Relaxed point defects in InCdNaI3Br (Pnma)

Each is one defect in a periodic cell, named by the atoms that it adds and removes. Nearby atoms may have rearranged, and its site needn't be the most stable one. Unless it was free, the lattice is the bulk crystal's, which may come from another functional.

Na in place of one I atom (Br12Cd12I35In12Na13, charge +1, atomic moments summing to 0.5 μB), loosely relaxed in r2SCAN:
84
Lattice="0 -13.1423 0 -13.6616 0 0 0 0 -16.4731" pbc="T T T"
I -5.094 -12.02 -16.079
I -5.15 -7.647 -16.051
I -5.104 -3.269 -16.084
Br -1.139 -12.006 -15.108
Br -1.157 -7.604 -15.137
Br -1.157 -3.315 -15.121
Na -12.917 -1.095 -15.023
Cd -7.838 -12.026 -14.903
Na -12.857 -9.761 -14.92
Na -12.852 -5.497 -14.869
Cd -7.827 -3.279 -14.892
Cd -7.92 -7.641 -14.823
I -10.705 -12.024 -14.021
I -10.67 -3.267 -14.006
I -10.639 -7.628 -13.769
In -3.053 -1.062 -13.693
In -3.012 -9.808 -13.631
In -3.056 -5.466 -13.611
I -7.112 -9.868 -12.982
I -7.046 -5.435 -12.975
I -7.137 -1.079 -13.009
I -0.14 -1.21 -11.852
I -0.147 -9.686 -11.811
In -10.364 -1.059 -11.808
I -0.198 -5.429 -11.682
In -9.926 -9.781 -11.056
I -3.937 -12.023 -11.031
In -9.805 -5.439 -10.979
I -3.847 -3.246 -10.891
I -3.82 -7.652 -10.846
Cd -1.119 -12.01 -9.964
Cd -1.066 -7.655 -9.893
Cd -1.128 -3.233 -9.902
Na -5.988 -9.859 -9.813
Na -5.956 -1.049 -9.815
Br -7.984 -7.645 -9.651
Na -5.885 -5.474 -9.744
Br -8.061 -12.019 -9.451
Br -7.882 -3.301 -9.466
Na -9.534 -1.15 -8.733
I -11.925 -7.64 -8.635
I -11.956 -3.194 -8.609
I -1.646 -5.437 -7.808
I -1.67 -9.7 -7.716
I -1.721 -1.231 -7.704
Br -5.706 -9.775 -6.924
Br -5.7 -5.533 -6.882
Br -5.78 -1.072 -6.89
Na -7.764 -7.653 -6.73
Na -7.603 -11.919 -6.589
Cd -12.566 -5.493 -6.6
Na -7.604 -3.393 -6.554
Cd -12.728 -9.606 -6.42
Cd -12.806 -1.311 -6.337
I -9.963 -9.885 -5.701
I -9.957 -1.027 -5.724
In -3.794 -12.019 -5.463
In -3.777 -7.649 -5.504
I -9.865 -5.458 -5.543
In -3.755 -3.272 -5.48
I -13.457 -12.032 -4.827
I -13.495 -7.535 -4.589
I -13.499 -3.428 -4.592
I -6.635 -12.009 -3.488
I -6.674 -7.657 -3.49
I -6.645 -3.27 -3.469
In -10.675 -11.978 -2.671
I -3.025 -9.837 -2.686
In -10.637 -7.636 -2.727
I -3.032 -5.46 -2.651
I -3.022 -1.074 -2.707
In -10.665 -3.312 -2.634
Cd -5.749 -9.804 -1.66
Cd -5.753 -5.486 -1.675
Cd -5.74 -1.072 -1.666
Na -0.98 -12.013 -1.522
Na -0.963 -7.637 -1.499
Na -1.001 -3.292 -1.471
Br -12.599 -9.852 -1.352
Br -12.626 -1.069 -1.401
Br -12.551 -5.453 -1.293
I -8.556 -9.84 -0.423
I -8.547 -5.458 -0.423
I -8.529 -1.065 -0.449

Na in place of one I atom (Br12Cd12I35In12Na13, charge -1, atomic moments summing to 0.5 μB), relaxed in r2SCAN:
84
Lattice="0 -13.1423 0 -13.6616 0 0 0 0 -16.4731" pbc="T T T"
I -5.14 -12.059 -15.987
I -5.132 -7.723 -16.018
I -5.14 -3.28 -16.025
Br -1.127 -3.381 -15.223
Br -1.131 -12.055 -15.105
Br -1.104 -7.709 -15.052
Na -12.877 -1.152 -14.963
Cd -7.973 -12.07 -14.865
Na -12.82 -9.901 -14.913
Na -12.812 -5.512 -14.937
Cd -7.952 -3.316 -14.859
Cd -7.958 -7.682 -14.83
I -10.71 -12.084 -13.793
In -3.021 -5.502 -13.831
I -10.692 -3.31 -13.803
I -10.692 -7.706 -13.744
In -3.149 -10.011 -13.494
In -3.206 -1.001 -13.532
I -7.085 -5.507 -13.01
I -7.152 -1.113 -12.957
I -7.153 -9.897 -12.934
I -0.299 -5.498 -11.756
I -0.327 -1.247 -11.827
I -0.159 -9.85 -11.588
I -3.994 -12.089 -11.053
In -9.935 -9.786 -11.093
I -4.046 -3.352 -11.065
In -9.927 -1.202 -11.141
I -3.916 -7.674 -10.974
In -9.97 -5.449 -10.989
Cd -1.365 -3.376 -9.988
Cd -1.202 -7.636 -9.867
Na -6.023 -5.52 -9.798
Na -5.956 -9.923 -9.743
Br -8.009 -7.714 -9.656
Na -5.957 -1.08 -9.738
Br -7.992 -3.28 -9.622
Br -8.196 -12.123 -9.254
Cd -13.019 -0.536 -9.097
Cd -12.993 -10.961 -8.974
I -11.976 -7.394 -8.669
I -11.929 -3.24 -8.734
I -1.949 -9.768 -7.86
I -1.814 -5.453 -7.861
I -1.939 -1.272 -7.931
Na -10.513 -12.305 -7.499
Br -5.741 -9.76 -6.878
Br -5.804 -5.503 -6.928
Br -5.643 -1.267 -6.883
Na -7.777 -7.66 -6.773
Na -7.742 -3.284 -6.702
Cd -12.627 -5.313 -6.527
Na -7.262 -12.137 -6.408
Cd -12.57 -9.725 -6.438
I -9.725 -9.901 -5.609
I -9.846 -5.471 -5.586
In -3.103 -12.113 -5.467
In -3.876 -7.67 -5.495
In -3.746 -3.327 -5.473
I -9.656 -1.1 -5.403
I -13.427 -12.07 -4.83
I -13.493 -7.606 -4.73
I -13.466 -3.249 -4.737
I -6.662 -7.688 -3.462
I -6.617 -3.335 -3.457
I -6.618 -12.038 -3.353
In -10.728 -3.269 -2.985
In -10.665 -12.135 -2.857
I -3.003 -9.884 -2.695
In -10.716 -7.663 -2.698
I -3.001 -1.105 -2.671
I -3.016 -5.535 -2.557
Na -0.868 -12.029 -1.556
Cd -5.724 -9.849 -1.613
Cd -5.763 -5.504 -1.628
Na -0.863 -3.36 -1.624
Cd -5.744 -1.136 -1.641
Na -0.955 -7.719 -1.453
Br -12.587 -1.09 -1.371
Br -12.582 -9.827 -1.316
Br -12.554 -5.593 -1.326
I -8.599 -9.849 -0.379
I -8.583 -5.51 -0.414
I -8.59 -1.118 -0.414

Na in place of one I atom (Br12Cd12I35In12Na13, charge -3, atomic moments summing to 0.5 μB), relaxed in r2SCAN:
84
Lattice="0 -13.1423 0 -13.6616 0 0 0 0 -16.4731" pbc="T T T"
I -5.176 -7.844 -16.14
I -5.156 -3.469 -15.963
I -5.042 -12.199 -15.652
Br -1.096 -3.395 -15.2
Br -1.139 -12.099 -15.052
Br -1.142 -7.702 -15.077
Na -12.789 -5.556 -14.906
Cd -7.913 -3.317 -14.889
Na -12.784 -1.175 -14.863
Cd -7.896 -12.207 -14.812
Na -12.822 -9.903 -14.777
Cd -7.959 -7.747 -14.85
In -3.143 -5.537 -13.79
In -3.156 -1.199 -13.765
In -3.213 -9.96 -13.7
I -10.715 -7.722 -13.748
I -10.669 -3.395 -13.712
I -10.672 -12.12 -13.641
I -7.132 -9.911 -12.952
I -7.112 -5.589 -12.979
I -7.113 -1.244 -12.85
I -0.295 -5.536 -11.769
I -0.203 -1.18 -11.759
I -0.254 -9.941 -11.691
I -3.83 -12.109 -10.981
In -9.987 -9.917 -10.956
In -9.969 -5.553 -10.959
I -3.872 -3.396 -10.959
In -9.954 -1.211 -10.995
I -3.891 -7.728 -10.902
Cd -1.12 -7.703 -9.909
Cd -1.077 -12.198 -9.839
Na -5.956 -9.891 -9.795
Na -5.996 -5.537 -9.849
Cd -1.134 -3.307 -9.835
Na -5.922 -1.214 -9.816
Br -7.926 -12.11 -9.675
Br -7.965 -7.733 -9.572
Br -7.998 -3.381 -9.503
I -11.989 -3.448 -8.778
I -11.936 -12.064 -8.686
I -11.985 -7.705 -8.677
I -1.773 -9.883 -7.853
I -1.815 -5.564 -7.857
I -1.752 -1.157 -7.891
Br -5.686 -5.572 -7.013
Br -5.683 -1.207 -6.996
Na -7.539 -12.079 -6.904
Br -5.724 -9.871 -6.897
Na -7.682 -7.619 -6.724
Cd -12.66 -9.977 -6.617
Cd -12.68 -5.433 -6.637
Na -7.532 -3.395 -6.621
Cd -11.136 -1.283 -6.227
I -9.804 -9.792 -5.857
I -9.894 -5.392 -5.606
In -3.34 -12.129 -5.454
In -3.848 -7.685 -5.442
In -3.805 -3.261 -5.245
I -13.41 -7.7 -4.794
I -0.016 -3.439 -4.753
I -13.361 -12.081 -4.717
I -8.228 -0.103 -4.182
I -6.645 -7.661 -3.599
In -10.647 -2.771 -3.611
Cd -5.492 -12.291 -3.458
I -6.594 -3.474 -3.504
Na -8.151 -10.312 -3.315
I -2.685 -9.747 -2.812
In -10.784 -7.501 -2.702
I -3.04 -1.124 -2.697
I -3.031 -5.544 -2.61
In -11.038 -12.027 -2.404
Cd -5.445 -10.285 -1.587
Cd -5.799 -5.494 -1.607
Na -0.901 -3.347 -1.633
Na -1.074 -12.06 -1.495
Na -0.941 -7.609 -1.447
Br -12.554 -5.567 -1.331
Br -12.72 -1.038 -1.281
Br -12.685 -9.801 -1.166
I -8.635 -5.586 -0.393
I -8.744 -9.961 -0.27
I -8.639 -1.145 -0.263

Na in place of one Cd atom (Br12Cd11I36In12Na13, charge -1), relaxed in r2SCAN:
84
Lattice="0 -13.1423 0 -13.6616 0 0 0 0 -16.4731" pbc="T T T"
I -5.044 -12.048 -16.142
I -5.08 -7.66 -16.081
I -5.076 -3.301 -16.08
Br -1.082 -12.046 -15.098
Br -1.06 -7.678 -15.098
Br -1.058 -3.275 -15.098
Na -12.718 -5.477 -14.953
Na -12.698 -9.889 -14.92
Na -12.698 -1.058 -14.919
Na -7.909 -12.052 -14.833
Cd -7.876 -7.716 -14.818
Cd -7.877 -3.252 -14.825
I -10.629 -7.659 -13.821
I -10.632 -3.293 -13.826
I -10.72 -12.045 -13.665
In -3.029 -9.871 -13.692
In -2.984 -5.476 -13.687
In -3.029 -1.084 -13.692
I -7.014 -5.486 -13.005
I -6.975 -9.777 -12.94
I -6.977 -1.183 -12.941
I -0.209 -9.841 -11.702
I -0.17 -5.477 -11.718
I -0.208 -1.112 -11.704
In -9.785 -1.075 -11.156
In -9.782 -9.883 -11.142
In -9.78 -5.478 -11.02
I -3.794 -12.051 -10.906
I -3.777 -7.654 -10.903
I -3.774 -3.301 -10.901
Cd -1.062 -12.049 -9.881
Cd -1.06 -7.666 -9.876
Cd -1.057 -3.288 -9.876
Na -5.929 -9.824 -9.796
Na -5.892 -5.477 -9.753
Na -5.93 -1.136 -9.798
Br -7.888 -12.051 -9.612
Br -7.904 -7.614 -9.549
Br -7.904 -3.343 -9.547
I -11.948 -12.045 -8.633
I -11.955 -7.667 -8.63
I -11.954 -3.286 -8.632
I -1.722 -9.864 -7.817
I -1.716 -5.478 -7.833
I -1.722 -1.09 -7.816
Br -5.769 -9.851 -6.888
Br -5.744 -5.479 -6.864
Br -5.767 -1.101 -6.888
Na -7.772 -12.048 -6.725
Na -7.765 -7.65 -6.684
Na -7.76 -3.302 -6.682
Cd -12.607 -9.859 -6.591
Cd -12.604 -5.477 -6.594
Cd -12.605 -1.094 -6.591
I -9.878 -5.476 -5.568
I -9.88 -9.857 -5.548
I -9.879 -1.098 -5.545
In -3.862 -12.048 -5.441
In -3.843 -7.661 -5.445
In -3.837 -3.291 -5.445
I -13.49 -7.665 -4.757
I -13.494 -3.289 -4.758
I -13.476 -12.046 -4.744
I -6.662 -12.045 -3.512
I -6.612 -7.656 -3.508
I -6.612 -3.297 -3.509
In -10.651 -7.666 -2.767
In -10.649 -3.288 -2.76
In -10.658 -12.049 -2.749
I -3.048 -9.843 -2.726
I -3.03 -5.481 -2.687
I -3.045 -1.116 -2.727
Cd -5.778 -9.878 -1.618
Cd -5.769 -5.476 -1.638
Cd -5.777 -1.073 -1.617
Na -0.983 -12.048 -1.515
Na -0.95 -7.672 -1.516
Na -0.946 -3.284 -1.516
Br -12.604 -9.864 -1.359
Br -12.608 -5.478 -1.36
Br -12.602 -1.089 -1.358
I -8.533 -9.77 -0.464
I -8.539 -1.186 -0.469
I -8.526 -5.479 -0.408

Cd in place of one Br atom (Br11Cd13I36In12Na12, charge +1), relaxed in r2SCAN:
84
Lattice="0 -13.1423 0 -13.6616 0 0 0 0 -16.4731" pbc="T T T"
I -5.086 -12.052 -16.012
I -5.079 -7.663 -16.038
I -5.096 -3.297 -16.037
Br -1.047 -12.046 -15.121
Br -1.053 -7.7 -15.127
Br -1.056 -3.251 -15.125
Na -12.707 -9.876 -14.974
Na -12.765 -5.478 -14.962
Na -12.712 -1.073 -14.971
Cd -7.854 -12.05 -14.784
Cd -7.835 -7.674 -14.801
Cd -7.854 -3.291 -14.811
I -10.609 -7.664 -13.79
I -10.621 -3.293 -13.798
I -10.591 -12.048 -13.695
In -2.969 -9.867 -13.718
In -2.946 -5.476 -13.749
In -2.967 -1.082 -13.714
I -6.996 -5.477 -12.968
I -7.012 -9.86 -12.907
I -7.021 -1.106 -12.912
I -0.145 -9.885 -11.722
I -0.091 -5.477 -11.749
I -0.146 -1.075 -11.721
In -10.041 -9.603 -11.203
In -10.019 -1.352 -11.2
I -3.689 -7.604 -10.985
In -9.77 -5.477 -10.962
I -3.699 -3.357 -10.981
I -3.842 -12.045 -10.881
Cd -8.413 -12.041 -10.013
Cd -1.085 -12.052 -9.871
Cd -0.979 -7.654 -9.905
Cd -0.989 -3.305 -9.903
Na -5.862 -5.481 -9.765
Na -5.65 -9.634 -9.742
Na -5.651 -1.312 -9.747
Br -7.875 -7.673 -9.618
Br -7.873 -3.279 -9.617
I -11.903 -3.279 -8.651
I -11.934 -12.057 -8.629
I -11.897 -7.681 -8.645
I -1.711 -9.853 -7.855
I -1.673 -5.483 -7.857
I -1.716 -1.111 -7.852
Br -5.842 -9.923 -6.915
Br -5.769 -5.48 -6.868
Br -5.845 -1.031 -6.92
Na -7.794 -7.669 -6.722
Na -7.79 -3.287 -6.721
Cd -12.615 -9.872 -6.587
Cd -12.604 -5.48 -6.577
Cd -12.616 -1.093 -6.588
Na -7.753 -12.055 -6.339
I -9.884 -5.482 -5.57
I -9.893 -9.849 -5.546
I -9.897 -1.115 -5.542
In -3.832 -12.049 -5.432
In -3.888 -7.673 -5.415
In -3.881 -3.285 -5.402
I -13.508 -12.051 -4.767
I -13.495 -7.677 -4.774
I -13.505 -3.286 -4.776
I -6.673 -7.686 -3.463
I -6.676 -3.275 -3.457
I -6.64 -12.055 -3.389
In -10.709 -12.049 -2.769
In -10.689 -7.661 -2.789
In -10.695 -3.297 -2.784
I -3.052 -9.86 -2.673
I -3.084 -5.478 -2.717
I -3.061 -1.097 -2.675
Cd -5.757 -9.839 -1.584
Na -0.957 -7.672 -1.556
Cd -5.797 -5.482 -1.649
Na -0.959 -3.28 -1.552
Cd -5.759 -1.125 -1.578
Na -0.962 -12.048 -1.544
Br -12.601 -9.865 -1.386
Br -12.63 -5.478 -1.374
Br -12.602 -1.091 -1.384
I -8.531 -5.485 -0.377
I -8.541 -9.862 -0.333
I -8.539 -1.095 -0.335

Cd in place of one Br atom (Br11Cd13I36In12Na12, charge +3), relaxed in r2SCAN:
84
Lattice="0 -13.1423 0 -13.6616 0 0 0 0 -16.4731" pbc="T T T"
I -5.067 -12.04 -16.054
I -5.009 -7.659 -16.081
I -5.004 -3.279 -16.082
Br -1.062 -12.064 -15.18
Br -1.047 -7.731 -15.1
Br -1.028 -3.235 -15.091
Cd -7.819 -12.035 -14.959
Na -12.782 -9.877 -15.023
Na -12.9 -5.49 -14.953
Na -12.749 -1.093 -15.019
Cd -7.702 -7.599 -14.812
Cd -7.694 -3.321 -14.805
I -10.66 -12.038 -14.009
In -2.915 -9.903 -13.762
In -3.072 -5.484 -13.822
In -2.906 -1.077 -13.759
I -10.386 -7.751 -13.379
I -10.377 -3.167 -13.368
I -6.84 -9.909 -12.956
I -6.827 -1.018 -12.957
I -6.844 -5.464 -12.949
I -13.619 -5.481 -11.765
I -0.104 -9.942 -11.729
I -0.107 -1.029 -11.721
In -9.277 -9.533 -11.226
In -9.25 -1.385 -11.219
I -3.615 -7.595 -11.087
I -3.619 -3.376 -11.077
Cd -10.518 -12.033 -11.023
I -3.893 -12.056 -10.872
In -10.254 -5.461 -10.778
Cd -1.173 -12.057 -9.889
Cd -0.927 -7.682 -9.947
Na -5.77 -5.478 -9.904
Cd -0.931 -3.293 -9.937
Br -7.833 -7.853 -9.685
Br -7.823 -3.072 -9.676
Na -5.23 -9.611 -9.465
Na -5.148 -1.356 -9.385
I -11.873 -7.754 -8.662
I -12.013 -12.061 -8.551
I -11.882 -3.211 -8.646
I -1.769 -9.837 -7.885
I -1.646 -5.49 -7.934
I -1.775 -1.138 -7.879
Br -5.895 -5.484 -7.045
Br -5.923 -9.917 -6.784
Br -5.917 -1.039 -6.738
Na -7.846 -7.67 -6.631
Cd -12.639 -5.493 -6.609
Na -7.831 -3.293 -6.622
Cd -12.702 -9.781 -6.473
Cd -12.7 -1.203 -6.45
Na -7.834 -12.052 -6.245
I -9.947 -5.486 -5.589
I -9.963 -9.843 -5.502
I -9.959 -1.132 -5.49
In -3.831 -12.046 -5.383
In -3.907 -7.639 -5.391
In -3.888 -3.331 -5.364
I -13.568 -12.061 -4.795
I -13.588 -7.624 -4.751
I -13.591 -3.359 -4.74
I -6.724 -7.638 -3.433
I -6.726 -3.308 -3.427
I -6.7 -12.04 -3.339
In -10.735 -7.65 -2.781
In -10.727 -3.322 -2.772
In -10.714 -12.054 -2.749
I -3.065 -9.848 -2.739
I -3.07 -5.483 -2.708
I -3.066 -1.117 -2.746
Cd -5.784 -5.47 -1.654
Na -0.962 -12.06 -1.597
Cd -5.752 -9.814 -1.635
Cd -5.75 -1.12 -1.631
Na -0.977 -7.69 -1.533
Na -0.968 -3.286 -1.517
Br -12.615 -9.861 -1.418
Br -12.608 -1.112 -1.418
Br -12.642 -5.491 -1.32
I -8.54 -9.767 -0.296
I -8.538 -1.167 -0.296
I -8.587 -5.461 -0.241

Cd in place of one Br atom (Br11Cd13I36In12Na12, charge -1), relaxed in r2SCAN:
84
Lattice="0 -13.1423 0 -13.6616 0 0 0 0 -16.4731" pbc="T T T"
I -5.078 -12.047 -16.066
I -5.08 -7.664 -16.096
I -5.076 -3.292 -16.097
Br -1.11 -7.621 -15.175
Br -1.113 -3.339 -15.18
Br -0.962 -12.052 -15.038
Na -12.804 -5.48 -15.014
Na -12.786 -1.176 -14.967
Cd -7.873 -12.044 -14.863
Na -12.79 -9.775 -14.944
Cd -7.88 -7.649 -14.925
Cd -7.873 -3.297 -14.94
I -10.619 -7.606 -13.971
I -10.618 -3.346 -14.008
I -10.618 -12.049 -13.82
In -2.904 -5.486 -13.842
I -7.043 -9.79 -13.07
I -7.044 -1.158 -13.076
In -2.787 -0.662 -13.059
In -2.815 -10.335 -13.028
I -7.005 -5.47 -13.026
I -13.49 -9.614 -11.784
I -13.483 -1.376 -11.802
I -0.099 -5.488 -11.68
In -10.137 -9.727 -11.18
In -10.112 -1.24 -11.195
In -9.804 -5.455 -11.093
I -3.658 -7.63 -10.96
I -3.648 -3.336 -10.964
Cd -1.861 -12.076 -10.601
Cd -8.252 -12.053 -10.542
I -5.165 -12.043 -10.283
Cd -0.922 -7.68 -9.833
Na -5.871 -5.472 -9.83
Cd -0.915 -3.298 -9.835
Na -5.711 -9.274 -9.452
Br -7.92 -7.557 -9.546
Br -7.897 -3.363 -9.543
Na -5.664 -1.673 -9.454
I -11.82 -12.056 -8.607
I -11.822 -7.626 -8.556
I -11.822 -3.335 -8.551
I -1.701 -9.831 -7.891
I -1.695 -1.134 -7.903
I -1.68 -5.48 -7.795
Br -5.695 -5.478 -6.915
Cd -12.605 -9.935 -6.672
Br -5.858 -9.852 -6.729
Br -5.855 -1.095 -6.729
Cd -12.603 -1.027 -6.667
Na -7.792 -7.609 -6.632
Na -7.79 -3.342 -6.632
Cd -12.58 -5.48 -6.496
Na -7.791 -12.047 -6.416
In -3.752 -12.05 -5.478
I -9.885 -9.84 -5.481
In -3.749 -7.679 -5.453
In -3.751 -3.283 -5.451
I -9.883 -1.116 -5.473
I -9.839 -5.481 -5.417
I -13.512 -12.051 -4.748
I -13.465 -7.714 -4.738
I -13.466 -3.243 -4.741
I -6.581 -12.042 -3.459
I -6.603 -7.666 -3.492
I -6.606 -3.289 -3.493
In -10.698 -12.048 -2.772
I -3.011 -9.868 -2.712
In -10.663 -7.7 -2.743
I -3.009 -5.479 -2.731
In -10.66 -3.27 -2.74
I -3.015 -1.085 -2.711
Cd -5.731 -5.479 -1.67
Cd -5.729 -9.85 -1.607
Na -0.928 -7.664 -1.56
Na -0.919 -3.295 -1.559
Cd -5.731 -1.1 -1.616
Na -0.95 -12.051 -1.459
Br -12.61 -9.869 -1.355
Br -12.579 -5.484 -1.42
Br -12.608 -1.088 -1.368
I -8.562 -9.881 -0.484
I -8.532 -5.48 -0.515
I -8.556 -1.064 -0.5

Cd in place of one Br atom (Br11Cd13I36In12Na12, charge +2, atomic moments summing to 0.6 μB), loosely relaxed in r2SCAN:
84
Lattice="0 -13.1423 0 -13.6616 0 0 0 0 -16.4731" pbc="T T T"
I -5.054 -12.049 -15.996
I -5.041 -7.663 -16.021
I -5.031 -3.309 -16.02
Br -1.062 -12.049 -15.123
Br -1.069 -7.693 -15.093
Br -1.064 -3.265 -15.088
Na -12.762 -9.816 -15.014
Na -12.79 -5.477 -14.955
Na -12.762 -1.136 -15.01
Cd -7.809 -12.047 -14.873
Cd -7.773 -7.653 -14.825
Cd -7.77 -3.306 -14.827
I -10.691 -12.048 -14.212
I -10.565 -7.658 -13.777
In -3.003 -5.483 -13.785
In -2.952 -9.882 -13.732
I -10.552 -3.281 -13.729
In -2.943 -1.073 -13.724
I -7.063 -9.903 -12.915
I -6.998 -5.482 -12.946
I -7.039 -1.056 -12.914
I -0.063 -9.956 -11.675
I -13.653 -5.489 -11.747
I -0.059 -1.005 -11.685
Cd -10.68 -12.014 -11.216
In -9.642 -1.602 -11.157
In -9.663 -9.294 -11.146
In -10.076 -5.482 -11.108
I -3.599 -7.596 -11.024
I -3.598 -3.363 -11.03
I -3.875 -12.053 -10.867
Cd -0.899 -7.671 -9.907
Cd -0.89 -3.3 -9.917
Cd -1.164 -12.058 -9.811
Na -5.808 -5.477 -9.84
Na -5.403 -9.612 -9.582
Br -7.77 -7.781 -9.58
Br -7.793 -3.171 -9.609
Na -5.399 -1.354 -9.589
I -11.842 -7.725 -8.626
I -11.833 -3.244 -8.64
I -11.982 -12.06 -8.42
I -1.601 -5.487 -7.901
I -1.715 -9.828 -7.845
I -1.72 -1.14 -7.849
Br -5.773 -5.473 -6.945
Br -5.857 -9.939 -6.818
Br -5.863 -1.02 -6.83
Na -7.791 -3.288 -6.657
Na -7.787 -7.669 -6.632
Cd -12.56 -5.479 -6.603
Cd -12.665 -9.827 -6.434
Cd -12.668 -1.142 -6.437
Na -7.796 -12.052 -6.219
I -9.869 -5.481 -5.56
I -9.924 -9.835 -5.469
I -9.925 -1.128 -5.463
In -3.812 -12.053 -5.377
In -3.872 -7.655 -5.395
In -3.868 -3.3 -5.394
I -13.523 -3.344 -4.751
I -13.558 -12.053 -4.699
I -13.52 -7.62 -4.75
I -6.645 -7.664 -3.46
I -6.648 -3.291 -3.467
I -6.6 -12.052 -3.346
In -10.684 -3.316 -2.75
In -10.703 -12.054 -2.7
I -3.027 -9.848 -2.674
In -10.69 -7.648 -2.75
I -3.054 -5.481 -2.697
I -3.024 -1.11 -2.669
Cd -5.763 -5.475 -1.658
Cd -5.71 -9.819 -1.592
Cd -5.709 -1.14 -1.589
Na -0.941 -12.051 -1.523
Na -0.959 -7.664 -1.518
Na -0.955 -3.293 -1.514
Br -12.599 -9.834 -1.398
Br -12.595 -1.126 -1.395
Br -12.627 -5.482 -1.337
I -8.463 -9.806 -0.368
I -8.499 -5.479 -0.355
I -8.47 -1.149 -0.371

Cd in place of one I atom (Br12Cd13I35In12Na12, charge +1), relaxed in r2SCAN:
84
Lattice="0 -13.1423 0 -13.6616 0 0 0 0 -16.4731" pbc="T T T"
I -5.118 -7.669 -16.058
I -5.121 -12.048 -16.049
I -5.121 -3.286 -16.047
Br -1.064 -12.053 -15.102
Br -1.037 -7.679 -15.066
Br -1.043 -3.277 -15.087
Na -12.698 -9.87 -14.97
Na -12.698 -1.083 -14.973
Na -12.695 -5.476 -14.937
Cd -7.886 -12.044 -14.837
Cd -7.886 -7.666 -14.822
Cd -7.888 -3.288 -14.818
I -10.603 -12.054 -13.795
I -10.608 -7.683 -13.773
I -10.607 -3.27 -13.755
In -2.985 -1.122 -13.751
In -2.982 -9.843 -13.739
In -2.979 -5.483 -13.663
I -7.028 -9.859 -12.976
I -7.008 -5.478 -12.986
I -7.038 -1.093 -12.964
I -0.113 -9.936 -11.674
I -0.15 -5.491 -11.727
I -0.151 -1.071 -11.694
In -9.797 -9.85 -11.059
In -9.76 -1.108 -11.088
I -3.91 -12.05 -10.978
In -9.812 -5.488 -11.043
I -3.74 -7.701 -10.896
I -3.764 -3.274 -10.904
Cd -1.254 -12.073 -10.005
Cd -1.018 -7.673 -9.906
Cd -1.049 -3.321 -9.894
Na -5.875 -5.478 -9.767
Na -5.918 -9.849 -9.744
Na -5.907 -1.111 -9.746
Br -7.946 -12.058 -9.553
Br -7.901 -7.672 -9.62
Br -7.916 -3.271 -9.629
Cd -11.644 -12.458 -8.967
I -11.93 -3.306 -8.664
I -11.933 -7.694 -8.622
I -1.585 -9.961 -7.881
I -1.646 -1.052 -7.886
I -1.703 -5.491 -7.84
Br -5.752 -9.852 -6.864
Br -5.779 -5.475 -6.875
Br -5.747 -1.11 -6.868
Na -7.713 -12.06 -6.678
Na -7.782 -7.665 -6.724
Na -7.776 -3.295 -6.726
Cd -12.601 -5.458 -6.609
Cd -12.602 -1.179 -6.559
Cd -12.657 -9.669 -6.415
I -9.907 -9.899 -5.682
I -9.872 -1.086 -5.646
I -9.901 -5.484 -5.54
In -3.861 -12.048 -5.404
In -3.881 -7.655 -5.416
In -3.87 -3.294 -5.43
I -13.413 -12.045 -4.824
I -13.549 -7.572 -4.685
I -13.51 -3.289 -4.75
I -6.666 -12.047 -3.472
I -6.673 -7.665 -3.483
I -6.667 -3.29 -3.475
In -10.673 -12.047 -2.774
In -10.676 -3.286 -2.768
I -3.054 -9.856 -2.662
In -10.679 -7.655 -2.746
I -3.051 -1.097 -2.666
I -3.06 -5.475 -2.649
Cd -5.782 -9.852 -1.639
Cd -5.783 -5.475 -1.636
Cd -5.776 -1.101 -1.634
Na -0.973 -12.048 -1.515
Na -0.966 -7.668 -1.471
Na -0.961 -3.283 -1.506
Br -12.608 -9.874 -1.396
Br -12.582 -5.472 -1.358
Br -12.605 -1.076 -1.397
I -8.551 -9.854 -0.398
I -8.554 -5.476 -0.388
I -8.549 -1.099 -0.389
